Relaxed structures: Pnma GeSe(001) on Pbca HfO2(010)

2 cells of GeSe(001) on 3 of HfO2(010), with [010] along [10-1]; the film is strained by +0.3% and −4.9% in the plane and +3.3% along its normal. The learned potential PET-MAD placed the film on the substrate, for up to three pairs of terminations. DFT then relaxed up to 6 Å on each side of the interface, with the rest of the substrate held and the rest of the film rigid, and the same atoms of each slab alone.

The strained slab of Pnma GeSe(001) alone (40 Ge and 40 Se atoms), relaxed in r2SCAN+rVV10:
80
Lattice="5.037 5.2138 0 -10.074 5.2138 0 0 0 38.4" pbc="T T F"
Ge -2.997 3.869 7.254
Ge -0.479 6.476 7.256
Se -4.589 5.466 8.521
Se -2.071 8.074 8.521
Se -3.552 1.875 8.682
Se -1.034 4.481 8.682
Ge 0.796 2.658 9.141
Ge 3.315 5.265 9.139
Ge -5.537 3.879 10.247
Ge -3.019 6.486 10.247
Se -0.677 1.557 10.855
Se 1.843 4.165 10.855
Se -7.293 5.651 10.882
Se -4.774 8.258 10.882
Ge -2.508 3.333 11.504
Ge 0.01 5.94 11.504
Ge -8.766 4.552 12.622
Ge -6.248 7.159 12.621
Se -1.011 4.408 13.224
Se 1.508 7.015 13.224
Se -4.482 5.437 13.357
Se -1.963 8.044 13.357
Ge 0.749 2.655 13.854
Ge 3.267 5.262 13.854
Ge -5.552 3.956 15.099
Ge -3.033 6.563 15.099
Se -0.702 1.53 15.593
Se 1.817 4.137 15.593
Se -7.325 5.705 15.724
Se -4.806 8.312 15.724
Ge -2.481 3.269 16.212
Ge 0.037 5.876 16.212
Ge -8.777 4.58 17.462
Ge -6.258 7.186 17.462
Se -1.029 4.397 17.951
Se 1.49 7.004 17.951
Se -4.482 5.437 18.079
Se -1.963 8.044 18.079
Ge 0.749 2.655 18.576
Ge 3.267 5.262 18.576
Ge -5.552 3.956 19.82
Ge -3.033 6.563 19.82
Se -0.702 1.53 20.315
Se 1.817 4.137 20.315
Se -7.325 5.705 20.446
Se -4.806 8.312 20.446
Ge -2.481 3.269 20.933
Ge 0.037 5.876 20.933
Ge -8.777 4.58 22.183
Ge -6.258 7.186 22.183
Se -1.029 4.397 22.672
Se 1.49 7.004 22.672
Se -4.482 5.437 22.801
Se -1.963 8.044 22.801
Ge 0.749 2.655 23.297
Ge 3.267 5.262 23.297
Ge -5.552 3.956 24.542
Ge -3.033 6.563 24.542
Se -0.702 1.53 25.036
Se 1.817 4.137 25.036
Se -7.325 5.705 25.168
Se -4.806 8.312 25.168
Ge -2.483 3.245 25.754
Ge 0.036 5.852 25.754
Ge -8.81 4.62 26.89
Ge -6.292 7.227 26.89
Se -1.01 4.348 27.48
Se -4.478 5.473 27.546
Se 1.508 6.955 27.48
Se -1.96 8.08 27.546
Ge 0.752 2.575 28.149
Ge 3.271 5.182 28.149
Ge -5.503 3.95 29.25
Ge -2.984 6.556 29.25
Se -7.324 5.761 29.761
Se -4.806 8.368 29.761
Se -0.815 1.549 29.858
Se 1.703 4.156 29.858
Ge -9.312 5.179 31.161
Ge -6.794 7.786 31.161
